Relaxed point defects in Sr4Li4AsSb3 (P63/mmc)

Each is one defect in a periodic cell, named by the atoms that it adds and removes. Nearby atoms may have rearranged, and its site needn't be the most stable one. Unless it was free, the lattice is the bulk crystal's, which may come from another functional.

Li in place of one Sb atom (As6Li25Sb17Sr24, charge -2, atomic moments summing to 0.5 μB), relaxed in r2SCAN:
72
Lattice="9.4352 0 -8.4479 -4.7176 8.1711 -8.4479 4.7176 8.1711 8.4479" pbc="T T T"
Sr 0.017 8.163 -12.677
Sr 4.725 8.229 -12.694
Li 4.719 11.033 -10.876
Sb 4.718 5.453 -10.587
Li 2.26 6.751 -10.568
Li 7.181 6.753 -10.584
Sb 2.346 9.528 -10.508
Sb 7.092 9.525 -10.504
Sr -0.02 8.153 -8.477
Sr 4.727 8.196 -8.482
Sr 2.401 12.239 -8.481
Sr 7.026 12.263 -8.485
Sr 9.428 0.036 -8.442
Sr 2.394 4.071 -8.442
Sr 7.066 4.065 -8.422
As 4.678 2.726 -6.358
Li 9.442 2.707 -6.357
Li -2.218 9.584 -6.394
Li 2.271 9.584 -6.417
Li 7.19 9.6 -6.41
Li 4.707 13.623 -6.436
Li 6.942 1.418 -6.337
Li 4.706 5.33 -6.289
Li 0.012 5.445 -6.316
Li 9.437 5.427 -6.314
Sb -2.344 6.795 -6.346
Sb 2.368 6.81 -6.345
Sb 7.06 6.826 -6.338
As 0.045 10.895 -6.339
Sb 4.722 10.891 -6.32
As 9.434 10.903 -6.343
Li 9.439 13.495 -6.304
Sb 7.067 14.964 -6.333
Sr 7.096 4.068 -4.255
Sr -2.353 12.216 -4.271
Sr -2.284 4.083 -4.197
Sr 2.291 4.069 -4.194
Sr 9.422 8.138 -4.238
Sr -0.012 8.2 -4.238
Sr 4.726 8.178 -4.231
Sr 2.355 12.241 -4.242
Sr 7.057 12.266 -4.239
Sb 2.366 1.35 -2.182
As 0.003 5.477 -2.229
Sb 11.777 9.524 -2.18
Li 9.436 10.896 -2.19
Li 2.452 14.92 -2.164
Li 4.712 2.719 -2.124
Sb 4.714 5.453 -2.128
Li 7.177 6.75 -2.062
Li 11.677 6.75 -2.127
Li 2.252 6.752 -2.146
Sb 2.365 9.536 -2.111
Sb 7.069 9.537 -2.123
Li -0.004 10.89 -2.064
Li 4.715 11.022 -2.082
Sb -0.003 13.619 -2.12
As 4.715 13.619 -2.114
As 9.425 5.478 -1.989
Li -0.003 2.846 -1.779
Sr 2.351 4.074 0.016
Sr 0.009 8.12 -0.005
Sr 4.707 8.166 -0.003
Sr 9.447 8.2 -0.005
Sr 2.345 12.267 0.007
Li 4.734 5.331 2.104
Sb 2.377 6.826 2.101
Sb 7.067 6.813 2.106
Sb 4.72 10.889 2.057
Li 2.245 9.604 2.151
Li 7.173 9.586 2.185
Sr 4.705 8.203 4.229

Li in place of one Sb atom (As6Li25Sb17Sr24, charge -4), relaxed in r2SCAN:
72
Lattice="9.4352 0 -8.4479 -4.7176 8.1711 -8.4479 4.7176 8.1711 8.4479" pbc="T T T"
Sr 0.034 8.16 -12.682
Sr 4.721 8.254 -12.733
Li 4.723 11.033 -10.818
Sb 4.719 5.457 -10.586
Li 2.262 6.756 -10.552
Li 7.17 6.752 -10.588
Sb 2.339 9.534 -10.483
Sb 7.094 9.526 -10.481
Sr -0.039 8.151 -8.456
Sr 4.726 8.183 -8.458
Sr 2.386 12.232 -8.462
Sr 7.042 12.271 -8.458
Sr 9.438 0.072 -8.407
Sr 7.069 4.05 -8.411
Sr 2.39 4.067 -8.431
Li 6.932 1.426 -6.359
As 4.642 2.714 -6.375
Li 9.452 2.712 -6.36
Sb 2.365 6.801 -6.354
Li -2.18 9.571 -6.351
Li 2.287 9.575 -6.412
Li 7.184 9.597 -6.413
Li 4.706 13.616 -6.43
Li 4.712 5.319 -6.292
Li 0.005 5.44 -6.297
Li 9.423 5.454 -6.35
Sb -2.337 6.772 -6.347
Sb 7.054 6.845 -6.343
As 0.091 10.909 -6.322
Sb 4.72 10.886 -6.316
As 9.436 10.901 -6.337
Li 9.438 13.496 -6.315
Sb 7.055 14.954 -6.329
Sr 7.12 4.047 -4.278
Sr 9.414 8.139 -4.253
Sr 7.063 12.27 -4.251
Sr -2.304 4.089 -4.211
Sr 2.305 4.074 -4.223
Sr -0.012 8.19 -4.244
Sr 4.727 8.175 -4.249
Sr 2.357 12.231 -4.245
As 0 5.481 -2.261
Sb 2.362 1.352 -2.217
Sb 11.776 9.521 -2.205
Li 9.434 10.898 -2.184
Li 2.443 14.923 -2.169
Li 4.709 2.723 -2.143
Sb 4.712 5.449 -2.131
Li 2.25 6.739 -2.147
Li 7.172 6.736 -2.07
Li 11.683 6.75 -2.101
Sb 2.359 9.532 -2.113
Sb 7.07 9.53 -2.127
Li -0.008 10.899 -2.083
Li 4.716 11.023 -2.1
Sb -0.004 13.621 -2.122
As 4.712 13.624 -2.121
As 9.425 5.479 -1.953
Li -0.001 2.857 -1.82
Sr 0.011 8.134 0.001
Sr 4.708 8.17 -0.009
Sr 9.448 8.2 -0.003
Sr 2.349 12.276 0.007
Sr 2.358 4.047 0.052
Li 4.735 5.338 2.129
Sb 2.382 6.843 2.092
Sb 7.071 6.812 2.111
Sb 4.719 10.888 2.062
Li 2.255 9.615 2.157
Li 7.162 9.57 2.193
Sr 2.345 4.047 4.158
Sr 4.697 8.202 4.225

Li in place of one Sb atom (As6Li25Sb17Sr24, charge +1, atomic moments summing to 0.3 μB), loosely relaxed in r2SCAN:
72
Lattice="9.4352 0 -8.4479 -4.7176 8.1711 -8.4479 4.7176 8.1711 8.4479" pbc="T T T"
Sr 4.741 8.117 -12.636
Sb 4.698 5.447 -10.609
Li 2.245 6.749 -10.635
Li 7.187 6.745 -10.582
Sb 2.378 9.541 -10.609
Sb 7.063 9.542 -10.589
Li 4.718 11.028 -10.551
Sr 0.032 8.129 -8.496
Sr 4.708 8.172 -8.457
Sr 2.373 4.1 -8.444
Sr 6.896 4.135 -8.449
Sr 7.095 12.264 -8.449
Li 9.444 2.622 -6.47
Li 9.41 5.497 -6.471
Li 6.808 1.452 -6.375
Li -0.003 5.446 -6.366
Li -2.11 9.571 -6.44
Li 2.272 9.6 -6.374
Li 7.187 9.595 -6.353
Sb 4.73 10.91 -6.378
As 4.637 2.764 -6.31
Sb -2.358 6.81 -6.318
Sb 2.346 6.823 -6.323
Sb 7.055 6.812 -6.342
As 0.063 10.921 -6.344
As 9.434 10.886 -6.332
Li 4.736 13.638 -6.332
Sb 7.112 15.029 -6.338
Li 4.672 5.361 -6.206
Li 9.445 13.473 -6.22
Sr 4.696 0.023 -4.238
Sr -2.305 4.045 -4.208
Sr 2.301 4.053 -4.216
Sr 7.043 4.115 -4.229
Sr 0.01 8.208 -4.237
Sr 4.708 8.223 -4.222
Sr 9.435 8.158 -4.236
Sr 2.405 12.231 -4.229
Sr 7.035 12.231 -4.22
Sr -2.313 12.26 -4.235
Li 4.722 2.716 -2.162
As 9.434 5.447 -2.156
Sb 4.717 5.464 -2.165
Li 11.685 6.745 -2.164
Li 7.175 6.759 -2.157
Li 9.427 10.877 -2.177
Sb 0.009 13.607 -2.158
Li 2.477 14.908 -2.178
Li 2.24 6.751 -2.142
Sb 2.358 9.532 -2.097
Sb 7.073 9.532 -2.106
Li 0.006 10.888 -2.116
As 4.721 13.618 -2.122
Sb 2.346 1.363 -2.039
As -0.005 5.428 -2.005
Sb 11.816 9.536 -2.035
Li 4.715 11.014 -2.021
Li -0.002 2.852 -1.926
Sr 0.022 16.185 -0.059
Sr 2.522 4.131 -0.01
Sr 7.075 4.102 -0.004
Sr 9.417 8.146 -0.035
Sr -0.006 8.17 -0.021
Sr 4.717 8.152 -0.005
Sr 2.338 12.26 0.005
Li 7.158 9.595 2.048
Sb 2.366 6.788 2.129
Sb 7.083 6.818 2.12
Li 2.241 9.584 2.053
Sb 4.707 10.888 2.079
Li 4.758 5.349 2.218
Sr 4.718 8.22 4.222

Li in place of one Sb atom (As6Li25Sb17Sr24, charge -1, atomic moments summing to 0.2 μB), loosely relaxed in r2SCAN:
72
Lattice="9.4352 0 -8.4479 -4.7176 8.1711 -8.4479 4.7176 8.1711 8.4479" pbc="T T T"
Sr 4.72 8.197 -12.697
Li 4.722 11.032 -10.76
Sb 4.713 5.451 -10.588
Li 2.259 6.749 -10.584
Li 7.178 6.75 -10.581
Sb 2.357 9.528 -10.527
Sb 7.084 9.529 -10.536
Sr 0.007 8.148 -8.476
Sr 4.717 8.181 -8.465
Sr 2.387 12.249 -8.478
Sr 7.041 12.271 -8.474
Sr 2.387 4.081 -8.443
Sr 7.032 4.089 -8.427
Li -2.181 9.572 -6.393
Li 2.267 9.589 -6.394
Li 7.187 9.603 -6.388
As 0.043 10.904 -6.352
Li 4.708 13.616 -6.393
Li 6.92 1.412 -6.312
As 4.677 2.731 -6.346
Li 9.451 2.694 -6.344
Li 4.704 5.337 -6.286
Li 0.01 5.447 -6.333
Li 9.44 5.437 -6.345
Sb -2.35 6.799 -6.345
Sb 2.365 6.813 -6.34
Sb 7.066 6.824 -6.346
Sb 4.717 10.89 -6.328
As 9.437 10.896 -6.341
Li 9.436 13.487 -6.306
Sb 7.066 14.962 -6.347
Sr -2.306 4.083 -4.209
Sr 2.314 4.074 -4.21
Sr 7.073 4.066 -4.246
Sr 0.001 8.19 -4.236
Sr 4.723 8.182 -4.234
Sr 9.428 8.152 -4.244
Sr 2.355 12.243 -4.241
Sr 7.058 12.264 -4.241
Sr 4.726 16.331 -4.229
As -0.001 5.463 -2.176
Li 9.432 10.894 -2.186
Sb 2.357 1.355 -2.135
Li 4.715 2.72 -2.126
Sb 4.714 5.459 -2.134
Li 11.68 6.747 -2.138
Li 2.251 6.752 -2.144
Li 7.175 6.752 -2.101
Sb 2.362 9.536 -2.106
Sb 7.07 9.536 -2.122
Sb 11.782 9.527 -2.147
Li -0.003 10.893 -2.064
Li 4.716 11.022 -2.082
Sb 0 13.619 -2.121
As 4.714 13.622 -2.122
Li 2.453 14.918 -2.14
As 9.427 5.472 -2.045
Li -0.011 2.849 -1.883
Sr 2.394 4.095 0
Sr 0.009 8.137 -0.001
Sr 4.708 8.164 0
Sr 9.44 8.183 -0.007
Sr 14.13 8.169 0.016
Sr 2.35 12.266 0.005
Li 4.739 5.34 2.105
Sb 2.376 6.826 2.117
Sb 7.072 6.814 2.108
Li 2.25 9.603 2.126
Li 7.169 9.59 2.135
Sb 4.718 10.893 2.075
Sr 2.385 4.069 4.173
Sr 4.706 8.192 4.223

Li in place of one Sb atom (As6Li25Sb17Sr24, charge -3, atomic moments summing to 0.3 μB), relaxed in r2SCAN:
72
Lattice="9.4352 0 -8.4479 -4.7176 8.1711 -8.4479 4.7176 8.1711 8.4479" pbc="T T T"
Sr 4.717 8.266 -12.737
Li 4.721 11.032 -10.832
Sb 4.713 5.456 -10.584
Li 2.259 6.753 -10.551
Li 7.17 6.751 -10.592
Sb 2.342 9.529 -10.496
Sb 7.096 9.524 -10.494
Sr -0.035 8.166 -8.462
Sr 4.73 8.188 -8.473
Sr 2.386 12.234 -8.472
Sr 7.039 12.27 -8.472
Sr 9.437 0.079 -8.395
Sr 2.394 4.064 -8.432
Sr 7.062 4.064 -8.427
Li 6.921 1.439 -6.353
As 4.64 2.724 -6.368
Li 9.449 2.699 -6.358
Sb 2.367 6.806 -6.353
Li -2.189 9.589 -6.35
Li 2.29 9.582 -6.413
Li 7.188 9.601 -6.408
Li 4.699 13.609 -6.438
Li 4.713 5.325 -6.29
Li 0.003 5.438 -6.299
Li 9.433 5.418 -6.348
Sb -2.342 6.778 -6.346
Sb 7.068 6.829 -6.342
As 0.09 10.901 -6.329
Sb 4.721 10.881 -6.316
As 9.434 10.905 -6.337
Li 9.44 13.501 -6.314
Sb 7.053 14.958 -6.338
Sr 7.118 4.059 -4.262
Sr -2.366 12.217 -4.27
Sr -2.301 4.095 -4.207
Sr 2.304 4.073 -4.213
Sr 9.414 8.126 -4.248
Sr -0.009 8.193 -4.236
Sr 4.727 8.173 -4.238
Sr 2.354 12.237 -4.244
Sr 7.062 12.275 -4.245
Sr 4.746 16.326 -4.232
As -0.001 5.48 -2.251
Sb 2.361 1.349 -2.21
Sb 11.775 9.522 -2.199
Li 9.435 10.898 -2.193
Li 2.444 14.921 -2.165
Li 4.713 2.72 -2.15
Sb 4.714 5.451 -2.132
Li 2.251 6.738 -2.136
Li 7.176 6.737 -2.069
Li 11.686 6.753 -2.098
Sb 2.365 9.532 -2.114
Sb 7.068 9.532 -2.128
Li 0 10.898 -2.077
Li 4.714 11.023 -2.096
Sb 0.001 13.624 -2.119
As 4.71 13.622 -2.12
As 9.428 5.479 -1.964
Li -0.005 2.856 -1.808
Sr 2.364 4.044 0.034
Sr 0.005 8.127 -0.003
Sr 4.716 8.167 -0.005
Sr 9.439 8.196 -0.004
Sr 2.349 12.28 0.006
Li 4.734 5.332 2.122
Sb 2.377 6.831 2.091
Sb 7.068 6.808 2.11
Sb 4.716 10.889 2.058
Li 2.248 9.614 2.154
Li 7.163 9.574 2.199
Sr 4.703 8.195 4.225

Sr in place of one As atom (As5Li24Sb18Sr25, charge +1, atomic moments summing to 0.5 μB), loosely relaxed in r2SCAN:
72
Lattice="9.4352 0 -8.4479 -4.7176 8.1711 -8.4479 4.7176 8.1711 8.4479" pbc="T T T"
Sr 4.836 8.244 -12.696
Sb 4.711 5.443 -10.728
Li 2.27 6.754 -10.738
Sb 2.378 9.513 -10.722
Sb 7.123 9.416 -10.483
Li 7.19 6.682 -10.375
Li 4.789 10.85 -10.036
Sr 0.13 8.209 -8.504
Sr 6.93 4.038 -8.371
Sr 2.451 4.176 -8.448
Sr 4.644 8.025 -8.449
Sr 2.073 12.101 -8.416
Sr 7.509 11.921 -8.227
Li -2.314 9.533 -6.869
Li 4.642 13.586 -6.66
Li -0.027 5.456 -6.587
Sb 9.385 2.686 -6.518
Sb -2.414 6.769 -6.495
Sb 4.694 10.869 -6.514
Sb 7.053 6.759 -6.417
Li 7.106 9.482 -6.441
Sb 6.971 14.927 -6.429
Sb 2.342 6.804 -6.27
As -0.036 10.843 -6.329
As 4.672 2.784 -6.155
Li 9.497 5.449 -6.183
As 9.444 10.834 -6.163
Li 2.246 9.576 -6.095
Li 6.953 1.44 -5.881
Li 4.715 5.332 -5.866
Li 9.407 13.497 -5.883
Sr -2.389 11.893 -4.374
Sr -0.139 8.103 -4.299
Sr 9.147 8.231 -4.268
Sr 2.192 4.084 -4.185
Sr -2.179 4.151 -4.175
Sr 4.773 8.242 -4.19
Sr 6.831 12.237 -4.214
Sr 2.459 12.352 -4.204
Sr 4.592 16.185 -4.194
Sr 7.327 4.223 -4.061
Li 12.001 6.889 -3.745
Li 9.411 10.926 -2.562
Li 4.715 2.734 -2.534
Li -0.006 10.85 -2.409
Li 2.252 6.784 -2.349
Sb 11.72 9.385 -2.292
Sb -0.161 13.598 -2.282
Sb 4.726 5.484 -2.23
Sb 2.337 9.562 -2.233
As 0.002 5.4 -2.12
Sb 7.002 9.658 -2.052
As 4.677 13.662 -2.102
Sb 2.364 1.357 -1.999
Li -0.047 2.783 -1.785
Li 4.655 11.088 -1.849
Li 2.401 14.896 -1.74
Li 7.108 6.904 -1.593
Sr 10.492 6.026 -1.399
Sr 2.392 4.198 -0.076
Sr 13.957 8.059 -0.056
Sr 0.096 8.093 -0.04
Sr 4.593 8.202 -0.027
Sr 2.179 12.114 0.081
Sr 9.383 8.736 0.191
Sb 7.06 6.835 1.95
Sb 4.687 10.913 2.033
Sb 2.4 6.815 2.06
Li 7.119 9.667 2.068
Li 4.692 5.343 2.335
Li 2.264 9.531 2.524
Sr 5.004 8.317 4.194

Sr in place of one As atom (As5Li24Sb18Sr25, charge +3), relaxed in r2SCAN:
72
Lattice="9.4352 0 -8.4479 -4.7176 8.1711 -8.4479 4.7176 8.1711 8.4479" pbc="T T T"
Sr 7.116 4.112 -12.575
Sr 4.732 8.202 -12.635
Li 2.273 6.753 -10.556
Sb 4.704 5.471 -10.527
Sb 2.354 9.524 -10.523
Sb 7.102 9.543 -10.464
Li 7.181 6.755 -10.442
Li 4.726 10.935 -10.45
Sr 2.275 4.109 -8.407
Sr 6.941 4.062 -8.408
Sr 0.016 8.051 -8.435
Sr 4.688 8.155 -8.407
Sr 9.441 8.281 -8.407
Sr 2.295 12.224 -8.376
Sr 7.186 12.259 -8.353
Li 9.439 5.44 -7.458
Li 7.004 1.365 -6.514
As 4.648 2.694 -6.467
Li -2.242 9.519 -6.506
As 0.065 10.851 -6.453
As 9.454 10.969 -6.462
Li 4.649 5.354 -6.408
Li 2.28 9.556 -6.365
Li 7.117 9.597 -6.425
Sb 4.716 10.903 -6.36
Li 4.718 13.621 -6.367
Sb 9.445 2.771 -6.271
Li 0.003 5.451 -6.263
Sb 2.348 6.797 -6.258
Sb 7.074 14.981 -6.337
Sb -2.337 6.811 -6.231
Sb 7.119 6.773 -6.206
Li 9.461 13.538 -6.219
Sr 9.465 5.417 -4.406
Sr 6.512 3.733 -4.308
Sr 9.465 8.829 -4.31
Sr -1.798 11.887 -4.305
Sr 4.68 8.178 -4.195
Sr 2.427 12.244 -4.189
Sr 7.013 12.311 -4.177
Sr 4.711 16.278 -4.181
Sr 2.28 4.097 -4.105
Sr 0.042 8.146 -4.144
Li 7.088 6.797 -2.243
Li 2.45 14.921 -2.167
Sb 4.718 5.421 -2.054
Li 11.755 6.793 -2.074
Sb 7.065 9.552 -2.113
Li 4.712 11.012 -2.074
Sb 0.007 13.614 -2.114
As 4.711 13.626 -2.097
Sb 2.343 1.339 -2.048
Sb 2.389 9.535 -2.029
Sb 11.765 9.539 -2.003
Li -0.013 2.834 -1.881
Li 2.268 6.757 -1.919
Li 4.686 2.646 -1.812
As 0.004 5.441 -1.803
Li 0.081 10.906 -1.786
Li 9.381 10.955 -1.815
Sr 2.473 4.02 0.043
Sr 4.775 8.189 0.041
Sr 2.425 12.352 0.035
Sr 0.026 16.277 0.041
Sr 9.357 8.236 0.076
Li 2.32 9.634 1.928
Li 4.753 5.389 2.072
Sb 2.315 6.792 2.197
Sb 7.075 6.812 2.15
Li 7.137 9.6 2.217
Sb 4.711 10.913 2.189
Sr 4.686 8.2 4.269

Sr in place of one As atom (As5Li24Sb18Sr25, charge +5), relaxed in r2SCAN:
72
Lattice="9.4352 0 -8.4479 -4.7176 8.1711 -8.4479 4.7176 8.1711 8.4479" pbc="T T T"
Sr 4.785 7.873 -12.656
Sr 7.041 4.237 -12.568
Li 4.72 10.622 -11.399
Sb 2.333 9.545 -10.743
Sb 7.078 9.583 -10.551
Li 2.238 6.756 -10.471
Sb 4.7 5.47 -10.327
Li 7.154 6.755 -10.05
Sr 9.434 0.097 -8.379
Sr 7.082 3.908 -8.356
Sr 0.058 8.159 -8.357
Sr 4.608 8.351 -8.438
Sr 2.299 11.889 -8.291
Sr 7.191 12.139 -8.333
Li 9.466 5.513 -7.434
Li 4.658 5.397 -6.893
Li 9.488 13.54 -6.594
As 0.055 10.814 -6.46
As 9.454 10.995 -6.458
As 4.634 2.73 -6.447
Sb -2.335 6.788 -6.369
Sb 7.133 6.793 -6.353
Li 7.101 9.581 -6.415
Li 4.739 13.604 -6.406
Sb 7.087 14.962 -6.397
Li 0.014 5.452 -6.31
Sb 2.375 6.796 -6.267
Li -2.238 9.499 -6.203
Sb 4.735 10.895 -6.217
Sb 9.453 2.832 -5.96
Li 7.036 1.341 -5.896
Li 2.282 9.529 -5.848
Sr 6.348 3.948 -4.368
Sr 9.327 5.62 -4.375
Sr -1.709 12.041 -4.389
Sr 9.373 8.93 -4.325
Sr 2.391 4.085 -4.224
Sr 4.813 8.014 -4.157
Sr 7.1 12.348 -4.189
Sr 2.4 12.397 -4.213
Sr 4.607 16.193 -4.17
Sr -0.027 7.981 -4.07
Li 4.72 10.962 -2.407
Li 0.003 2.838 -2.279
Li 12.01 6.944 -2.172
Sb 2.377 9.513 -2.203
Sb 2.328 1.318 -2.106
Sb 11.759 9.561 -2.135
As 4.707 13.598 -2.118
Sb 7.105 9.479 -2.048
Li 0.08 10.888 -1.98
Sb 0.011 13.612 -2.014
Li 4.66 2.628 -1.902
Sb 4.734 5.4 -1.863
Li 2.263 6.704 -1.932
As -0.008 5.427 -1.768
Li 2.461 14.928 -1.821
Li 9.375 10.977 -1.741
Li 6.901 6.885 -1.197
Sr 2.362 3.882 0.028
Sr 0.069 8.378 0.037
Sr 2.487 12.211 -0.007
Sr 6.881 12.263 0.003
Sr 4.551 8.376 0.073
Sr 9.558 8.435 0.199
Li 4.735 5.384 1.6
Sb 7.107 6.778 1.83
Li 7.135 9.589 2.065
Li 2.307 9.674 2.247
Sb 2.283 6.808 2.275
Sb 4.701 10.921 2.28
Sr 4.817 8.115 4.196

Sr in place of one As atom (As5Li24Sb18Sr25, charge -1, atomic moments summing to 0.5 μB), relaxed in r2SCAN:
72
Lattice="9.4352 0 -8.4479 -4.7176 8.1711 -8.4479 4.7176 8.1711 8.4479" pbc="T T T"
Sr 4.726 8.175 -16.852
Sr 7.054 4.11 -12.571
Sr 4.749 8.179 -12.629
Li 4.721 10.908 -10.704
Li 2.253 6.727 -10.579
Sb 4.7 5.459 -10.476
Sb 2.33 9.477 -10.513
Sb 7.1 9.507 -10.478
Li 7.19 6.741 -10.296
Sr 2.436 12.252 -8.462
Sr 7.011 12.309 -8.465
Sr 6.988 4.031 -8.377
Sr 0.021 8.086 -8.412
Sr 4.692 8.187 -8.402
Sr 9.451 8.272 -8.385
Li 9.442 5.448 -7.298
Li 4.654 5.339 -6.467
Li 7.137 9.614 -6.458
Li 4.716 13.615 -6.499
Li 6.976 1.363 -6.417
As 4.666 2.693 -6.414
Li -2.235 9.543 -6.41
As 0.062 10.861 -6.405
As 9.429 10.959 -6.42
Li 9.443 13.526 -6.408
Sb 9.442 2.771 -6.281
Sb -2.341 6.806 -6.258
Sb 7.117 6.78 -6.325
Li 2.28 9.57 -6.287
Sb 7.093 14.985 -6.274
Li -0.001 5.451 -6.216
Sb 2.341 6.794 -6.244
Sb 4.722 10.87 -6.24
Sr 6.613 3.827 -4.275
Sr 9.436 8.71 -4.268
Sr -1.882 12.013 -4.274
Sr 9.438 5.462 -4.23
Sr 4.76 8.104 -4.18
Sr 2.375 12.271 -4.201
Sr 7.089 12.277 -4.221
Sr 4.713 16.283 -4.193
Sr 2.337 4.099 -4.116
Sr 0.02 8.162 -4.109
Li 7.106 6.802 -2.198
Li 11.761 6.803 -2.192
Li 4.716 11.018 -2.21
Sb 2.342 1.34 -2.068
Sb 2.383 9.538 -2.056
Sb 7.042 9.587 -2.061
As 4.708 13.624 -2.075
Li 2.458 14.932 -2.144
Sb 4.682 5.424 -2.012
Sb 11.802 9.579 -2.023
Sb 0.051 13.631 -2.027
Li 4.691 2.661 -1.868
Li 0.002 2.862 -1.926
Li 2.25 6.747 -1.878
As 0.009 5.45 -1.833
Li 0.05 10.904 -1.829
Li 9.392 10.934 -1.822
Sr 9.393 8.115 0
Sr 4.742 8.207 0.048
Sr 2.452 12.311 0.014
Sr 6.97 12.268 0.029
Sr 2.44 4.016 0.059
Li 4.765 5.363 1.966
Li 2.296 9.634 2.012
Sb 2.318 6.787 2.132
Sb 7.065 6.825 2.192
Li 7.166 9.597 2.197
Sb 4.714 10.915 2.22
Sr 4.654 8.161 4.265

Sr in place of one As atom (As5Li24Sb18Sr25, charge -3), relaxed in r2SCAN:
72
Lattice="9.4352 0 -8.4479 -4.7176 8.1711 -8.4479 4.7176 8.1711 8.4479" pbc="T T T"
Sr 7.028 4.072 -12.597
Sr 4.718 8.228 -12.638
Li 2.249 6.716 -10.585
Li 4.726 10.768 -10.622
Sb 4.709 5.46 -10.504
Li 7.2 6.738 -10.534
Sb 2.307 9.437 -10.467
Sb 7.136 9.463 -10.446
Sr 6.993 12.324 -8.52
Sr 7.1 4.112 -8.407
Sr 0.002 8.042 -8.417
Sr 4.736 8.139 -8.398
Sr 9.449 8.116 -8.412
Sr -4.675 8.214 -8.392
Li 9.437 5.442 -6.768
Li 6.965 1.381 -6.525
As 4.676 2.704 -6.474
Li 4.683 5.329 -6.466
Li -2.227 9.574 -6.467
Li 7.166 9.623 -6.511
Li 4.714 13.616 -6.5
Li 2.282 9.577 -6.426
As 0.05 10.861 -6.435
As 9.433 10.952 -6.442
Li 9.431 13.534 -6.414
Sb 2.357 6.795 -6.263
Sb 4.725 10.875 -6.266
Sb 7.081 14.999 -6.286
Sb 9.441 2.783 -6.223
Sb -2.345 6.826 -6.242
Sb 7.131 6.771 -6.215
Li -0.005 5.452 -6.044
Sr 6.629 3.794 -4.27
Sr 9.446 8.693 -4.267
Sr 2.37 4.072 -4.157
Sr 4.752 8.144 -4.201
Sr 0.026 8.236 -4.161
Sr -1.899 12.012 -4.242
Sr 2.342 12.239 -4.211
Sr 7.09 12.27 -4.231
Sr 4.727 16.313 -4.205
Sr 9.428 5.439 -3.795
Li 6.971 6.868 -2.179
Li 4.707 11.029 -2.205
Li 2.477 14.939 -2.196
Sb 2.35 1.35 -2.077
As 0.007 5.454 -2.08
Li 2.228 6.752 -2.084
Li 11.872 6.864 -2.122
Sb 7.02 9.617 -2.065
As 4.715 13.617 -2.091
Li 0.014 2.866 -2.033
Sb 4.625 5.426 -2.022
Sb 2.381 9.536 -2.036
Sb 11.836 9.613 -2.006
Sb 0.1 13.645 -2
Li 4.682 2.672 -1.759
Li 0.054 10.897 -1.758
Li 9.409 10.936 -1.741
Sr 7.177 4.116 -0.08
Sr 9.39 8.065 -0.075
Sr 2.315 4.101 0.032
Sr 4.714 8.189 0.046
Sr 2.461 12.34 0.029
Sr 6.955 12.294 0.025
Li 4.748 5.333 1.956
Li 2.272 9.618 1.96
Li 7.178 9.582 2.136
Sb 2.301 6.772 2.229
Sb 7.06 6.814 2.196
Sb 4.706 10.892 2.192
Sr 4.655 8.144 4.267

Sr in place of one As atom (As5Li24Sb18Sr25, charge +2, atomic moments summing to 0.3 μB), relaxed in r2SCAN:
72
Lattice="9.4352 0 -8.4479 -4.7176 8.1711 -8.4479 4.7176 8.1711 8.4479" pbc="T T T"
Sr 4.815 8.237 -12.731
Li 2.276 6.759 -10.843
Sb 4.729 5.468 -10.724
Sb 2.348 9.525 -10.66
Li 7.211 6.712 -10.506
Sb 7.148 9.429 -10.51
Li 4.78 10.766 -10.202
Sr 0.058 8.099 -8.565
Sr 2.422 4.18 -8.511
Sr 4.685 8.038 -8.482
Sr 9.3 16.211 -8.528
Sr 7.002 4.102 -8.439
Sr 7.665 11.956 -8.346
Li -2.283 9.539 -6.738
Sb 4.721 10.99 -6.665
Sb 9.416 2.703 -6.465
Li -0.001 5.452 -6.453
Sb -2.369 6.778 -6.463
Sb 7.06 6.793 -6.355
Li 7.134 9.533 -6.415
Sb 7.023 14.948 -6.427
Li 9.437 5.434 -6.275
Sb 2.353 6.811 -6.337
Li 2.262 9.556 -6.332
As -0.034 10.847 -6.272
As 4.706 2.802 -6.196
As 9.473 10.852 -6.185
Li 7.009 1.424 -6.134
Li 4.697 5.358 -6.08
Li 9.467 13.512 -5.975
Li 4.693 13.637 -5.838
Sr -0.071 8.132 -4.314
Sr 4.726 8.241 -4.257
Sr -2.377 11.978 -4.301
Sr 2.392 12.206 -4.256
Sr 6.999 12.209 -4.273
Sr -2.182 4.139 -4.198
Sr 2.229 4.09 -4.201
Sr 7.134 4.116 -4.184
Sr 9.271 8.235 -4.248
Li 11.862 6.805 -2.995
Li 9.449 10.96 -2.541
Li 4.665 2.729 -2.381
Li 0.04 10.819 -2.418
Li 2.238 6.773 -2.301
Sb -0.016 13.571 -2.283
As 4.701 13.647 -2.349
Sb 4.672 5.475 -2.196
Sb 2.371 9.521 -2.168
Sb 11.767 9.502 -2.211
Sb 2.346 1.354 -2.056
As 0.018 5.418 -2.091
Sb 7.016 9.649 -2.129
Li 2.439 14.888 -2.079
Li 4.686 11.07 -2
Li 6.981 6.941 -1.873
Li -0.017 2.803 -1.843
Sr 9.722 5.635 -0.501
Sr 2.36 4.192 -0.018
Sr 0.083 8.097 -0.01
Sr 4.613 8.174 0.017
Sr 2.274 12.19 0.014
Sr 6.602 3.884 0.067
Sr 9.41 8.853 0.087
Sb 7.143 6.806 1.866
Sb 4.717 10.915 2.009
Li 7.137 9.657 2.102
Sb 2.355 6.797 2.31
Li 4.702 5.355 2.411
Li 2.272 9.572 2.365
Sr 9.365 8.203 4.194
Sr 4.874 8.28 4.178
